Relaxed structures from a DFT study of these cases:
- (benzene)(1,3-cyclohexadiene)ruthenium adsorbed on a full inhibitor layer of aniline (bound by aniline → C6H6N* + ½ H2; 1.9 per nm²) on bare Ru(0001)
- the reaction Ru(C6H6)(chd) → C12H13Ru* + H* (by C-H scission; Ru(C6H6)(chd) = (benzene)(1,3-cyclohexadiene)ruthenium) at a full inhibitor layer of aniline (bound by aniline → C6H6N* + ½ H2; 1.9 per nm²) on bare Ru(0001)
- the reaction Ru(C6H6)(chd) → Ru(chd)* + C6H6* (Ru(C6H6)(chd) = (benzene)(1,3-cyclohexadiene)ruthenium) at a full inhibitor layer of aniline (bound by aniline → C6H6N* + ½ H2; 1.9 per nm²) on bare Ru(0001)
- the reaction [C6H6N]* + Ru(C6H6)(chd) → [C6H6N]Ru(C6H6)* + chd (Ru(C6H6)(chd) = (benzene)(1,3-cyclohexadiene)ruthenium) at a full inhibitor layer of aniline (bound by aniline → C6H6N* + ½ H2; 1.9 per nm²) on bare Ru(0001)
- (benzene)(1,3-cyclohexadiene)ruthenium adsorbed on a full inhibitor layer of aniline (bound by aniline → C6H6N* + ½ H2; 1.9 per nm²), less one molecule per cell, on bare Ru(0001)
- the reaction Ru(C6H6)(chd) → C12H13Ru* + H* (by C-H scission; Ru(C6H6)(chd) = (benzene)(1,3-cyclohexadiene)ruthenium) at a full inhibitor layer of aniline (bound by aniline → C6H6N* + ½ H2; 1.9 per nm²), less one molecule per cell, on bare Ru(0001)

They can include metastable forms and reference structures, such as a clean host or a free molecule. Learned potentials proposed many of the starting structures, and made any amorphous part.

A slab (C24H26N2Ru101), relaxed in r2SCAN+rVV10 with the first 50 atoms held:
153
Lattice="13.485 0 0 -6.7425 11.6784 0 0 0 27.5" pbc="T T F"
Ru 0 1.557 6
Ru 2.697 1.557 6
Ru 5.394 1.557 6
Ru 8.091 1.557 6
Ru 10.788 1.557 6
Ru -1.349 3.893 6
Ru 1.348 3.893 6
Ru 4.045 3.893 6
Ru 6.742 3.893 6
Ru 9.439 3.893 6
Ru -2.697 6.229 6
Ru 0 6.229 6
Ru 2.697 6.229 6
Ru 5.394 6.229 6
Ru 8.091 6.229 6
Ru -4.046 8.564 6
Ru -1.349 8.564 6
Ru 1.348 8.564 6
Ru 4.045 8.564 6
Ru 6.742 8.564 6
Ru -5.394 10.9 6
Ru -2.697 10.9 6
Ru 0 10.9 6
Ru 2.697 10.9 6
Ru 5.394 10.9 6
Ru 1.348 0.779 8.126
Ru 4.045 0.779 8.126
Ru 6.742 0.779 8.126
Ru 9.439 0.779 8.126
Ru 12.136 0.779 8.126
Ru 0 3.114 8.126
Ru 2.697 3.114 8.126
Ru 5.394 3.114 8.126
Ru 8.091 3.114 8.126
Ru 10.788 3.114 8.126
Ru -1.349 5.45 8.126
Ru 1.348 5.45 8.126
Ru 4.045 5.45 8.126
Ru 6.742 5.45 8.126
Ru 9.439 5.45 8.126
Ru -2.697 7.786 8.126
Ru 0 7.786 8.126
Ru 2.697 7.786 8.126
Ru 5.394 7.786 8.126
Ru 8.091 7.786 8.126
Ru -4.046 10.121 8.126
Ru -1.349 10.121 8.126
Ru 1.348 10.121 8.126
Ru 4.045 10.121 8.126
Ru 6.742 10.121 8.126
Ru 2.694 1.561 10.239
Ru 1.359 3.908 10.222
Ru 4.056 3.898 10.239
Ru 6.74 3.887 10.244
Ru 9.42 3.907 10.204
Ru 5.391 6.228 10.224
Ru -1.348 8.552 10.242
Ru 4.043 8.565 10.234
Ru -2.695 10.894 10.221
Ru 2.695 10.911 10.229
Ru 5.404 10.912 10.237
Ru 8.1 1.548 10.274
Ru 10.79 1.55 10.257
Ru -0.003 1.565 10.271
Ru 5.397 1.551 10.257
Ru -1.347 3.888 10.264
Ru -2.687 6.225 10.277
Ru -0.001 6.226 10.273
Ru 2.705 6.239 10.258
Ru 8.083 6.243 10.264
Ru -4.039 8.558 10.265
Ru 1.341 8.56 10.261
Ru 6.749 8.566 10.262
Ru -5.39 10.899 10.255
Ru -0.003 10.906 10.273
Ru 1.371 0.806 12.305
Ru 4.03 0.828 12.294
Ru 0.166 3.069 12.307
Ru 2.661 3.146 12.266
Ru 5.402 3.115 12.29
Ru 8.121 3.124 12.271
Ru 10.675 3.107 12.3
Ru 4.035 5.437 12.338
Ru 6.775 5.403 12.323
Ru 9.453 5.449 12.274
Ru 1.359 5.454 12.29
Ru -2.672 7.75 12.301
Ru 0.036 7.764 12.294
Ru 2.655 7.802 12.295
Ru 5.398 7.804 12.31
Ru -4.05 10.117 12.323
Ru -1.325 10.091 12.338
Ru 1.365 10.086 12.29
Ru 4.033 10.128 12.282
Ru 6.73 10.153 12.294
Ru 6.735 0.811 12.351
Ru 9.437 0.807 12.422
Ru -1.323 5.475 12.408
Ru 8.115 7.779 12.358
Ru 12.211 0.81 12.453
Ru -1.583 3.183 14.198
H -1.385 6.07 14.305
C 5.322 11.261 14.298
C 2.83 0.028 14.376
C 5.322 0.089 14.43
C 4.054 0.784 14.426
C 5.547 4.734 14.41
C 4.342 6.879 14.441
C 6.839 6.865 14.438
C 5.586 7.599 14.437
C 4.053 10.528 14.36
C 2.846 11.337 14.385
N 6.465 0.837 14.474
C 6.809 5.419 14.475
C 4.303 5.45 14.489
N 7.992 7.587 14.496
C -2.652 9.6 14.46
C -3.912 10.277 14.478
C -1.407 10.314 14.485
H 6.222 10.661 14.522
H 1.91 0.558 14.642
C 9.643 1.071 14.634
H 1.927 10.779 14.604
H 5.551 3.672 14.673
H 8.771 6.971 14.735
H 3.439 7.417 14.732
H -2.641 8.548 14.745
H 7.223 0.261 14.83
C 12.121 0.946 14.833
H 4.039 1.79 14.83
H -4.78 9.74 14.844
H 7.679 4.891 14.852
H 3.432 4.951 14.899
C -1.219 5.135 14.921
H 5.637 8.578 14.896
H 4.017 9.601 14.926
H -0.532 9.829 14.909
H 8.734 1.557 14.973
H 0.938 5.462 15.003
C 10.895 1.62 15.22
H 10.159 4.934 15.335
H -0.453 1.176 15.388
C 0.099 5.019 15.54
C -2.339 4.586 15.636
H 10.792 1.906 16.267
C 0.3 4.359 16.695
C -2.178 4.319 17.115
H 1.312 4.251 17.076
H -0.811 2.641 17.309
C -0.812 3.729 17.476
H 10.506 3.67 17.482
H -2.296 5.274 17.645
H -0.627 3.85 18.547

A slab (C24H26N2Ru101), relaxed in r2SCAN+rVV10 with the first 50 atoms held:
153
Lattice="13.485 0 0 -6.7425 11.6784 0 0 0 27.5" pbc="T T F"
Ru 0 1.557 6
Ru 2.697 1.557 6
Ru 5.394 1.557 6
Ru 8.091 1.557 6
Ru 10.788 1.557 6
Ru -1.349 3.893 6
Ru 1.348 3.893 6
Ru 4.045 3.893 6
Ru 6.742 3.893 6
Ru 9.439 3.893 6
Ru -2.697 6.229 6
Ru 0 6.229 6
Ru 2.697 6.229 6
Ru 5.394 6.229 6
Ru 8.091 6.229 6
Ru -4.046 8.564 6
Ru -1.349 8.564 6
Ru 1.348 8.564 6
Ru 4.045 8.564 6
Ru 6.742 8.564 6
Ru -5.394 10.9 6
Ru -2.697 10.9 6
Ru 0 10.9 6
Ru 2.697 10.9 6
Ru 5.394 10.9 6
Ru 1.348 0.779 8.126
Ru 4.045 0.779 8.126
Ru 6.742 0.779 8.126
Ru 9.439 0.779 8.126
Ru 12.136 0.779 8.126
Ru 0 3.114 8.126
Ru 2.697 3.114 8.126
Ru 5.394 3.114 8.126
Ru 8.091 3.114 8.126
Ru 10.788 3.114 8.126
Ru -1.349 5.45 8.126
Ru 1.348 5.45 8.126
Ru 4.045 5.45 8.126
Ru 6.742 5.45 8.126
Ru 9.439 5.45 8.126
Ru -2.697 7.786 8.126
Ru 0 7.786 8.126
Ru 2.697 7.786 8.126
Ru 5.394 7.786 8.126
Ru 8.091 7.786 8.126
Ru -4.046 10.121 8.126
Ru -1.349 10.121 8.126
Ru 1.348 10.121 8.126
Ru 4.045 10.121 8.126
Ru 6.742 10.121 8.126
Ru 10.792 1.545 10.244
Ru 2.694 1.558 10.242
Ru 1.353 3.908 10.224
Ru 4.06 3.895 10.239
Ru 6.742 3.883 10.246
Ru 9.426 3.904 10.221
Ru 5.396 6.228 10.227
Ru -1.351 8.551 10.249
Ru 1.354 8.565 10.246
Ru 4.042 8.553 10.249
Ru -5.391 10.9 10.246
Ru -2.695 10.897 10.219
Ru 2.7 10.909 10.245
Ru 8.096 1.549 10.259
Ru -0.009 1.565 10.264
Ru 5.398 1.553 10.261
Ru -1.345 3.89 10.258
Ru -2.684 6.225 10.261
Ru -0.009 6.22 10.258
Ru 2.705 6.239 10.26
Ru 8.086 6.235 10.264
Ru -4.042 8.56 10.256
Ru 6.745 8.56 10.258
Ru 0 10.908 10.26
Ru 5.398 10.91 10.254
Ru 1.364 0.809 12.295
Ru 4.032 0.83 12.31
Ru 6.758 0.799 12.348
Ru 0.14 3.073 12.313
Ru 2.659 3.141 12.262
Ru 5.407 3.116 12.292
Ru 8.143 3.116 12.269
Ru 10.703 3.095 12.294
Ru 1.352 5.433 12.29
Ru 4.038 5.434 12.335
Ru 6.785 5.4 12.335
Ru 9.469 5.427 12.279
Ru -2.686 7.755 12.312
Ru 0.054 7.799 12.301
Ru 2.661 7.814 12.301
Ru 5.393 7.811 12.318
Ru -4.043 10.116 12.318
Ru -1.322 10.106 12.324
Ru 1.355 10.07 12.275
Ru 4.029 10.128 12.307
Ru 6.763 10.12 12.273
Ru 9.457 0.801 12.354
Ru 12.201 0.758 12.446
Ru 8.118 7.778 12.356
Ru -1.318 5.407 12.525
H -1.326 7.051 13.34
C 4.302 11.472 14.207
H 4.065 10.368 14.274
C 2.871 0.111 14.377
C 5.362 0.079 14.433
C 4.12 0.821 14.438
Ru -1.509 3.142 14.363
C 5.545 4.793 14.426
C 4.314 6.927 14.433
C 6.81 6.944 14.445
C 12.396 0.168 14.546
C 9.933 0.684 14.505
N 6.533 0.781 14.481
C 4.291 5.495 14.486
C 6.795 5.496 14.487
C 5.548 7.666 14.451
N 7.964 7.667 14.496
C -2.697 9.638 14.473
C -1.424 10.305 14.477
C -3.927 10.359 14.479
H 1.97 0.678 14.631
C -1.115 5.163 14.57
H 1.026 5.66 14.615
H 6.386 11.038 14.644
H 5.56 3.735 14.698
H 3.404 7.457 14.717
H 7.274 0.154 14.786
H 9.021 0.18 14.82
H 4.144 1.827 14.843
H 8.738 7.053 14.753
H -2.722 8.589 14.761
H 3.426 4.991 14.904
H 7.67 4.986 14.878
H 5.567 8.653 14.9
H -0.564 9.784 14.888
H -4.814 9.859 14.852
H 10.252 5.097 14.988
C 0.165 5.389 15.238
C 10.241 1.874 15.3
C 12.593 1.323 15.42
C -2.241 4.897 15.404
H 9.393 2.462 15.636
H 0.079 1.43 15.894
C 11.462 1.96 16.02
C 0.339 5.298 16.569
C -2.149 5.112 16.898
H 11.533 2.499 16.955
H 1.321 5.48 16.995
H -2.424 6.16 17.086
H 10.587 4.513 17.428
C -0.757 4.865 17.486
H -0.616 3.796 17.705
H -0.665 5.366 18.453
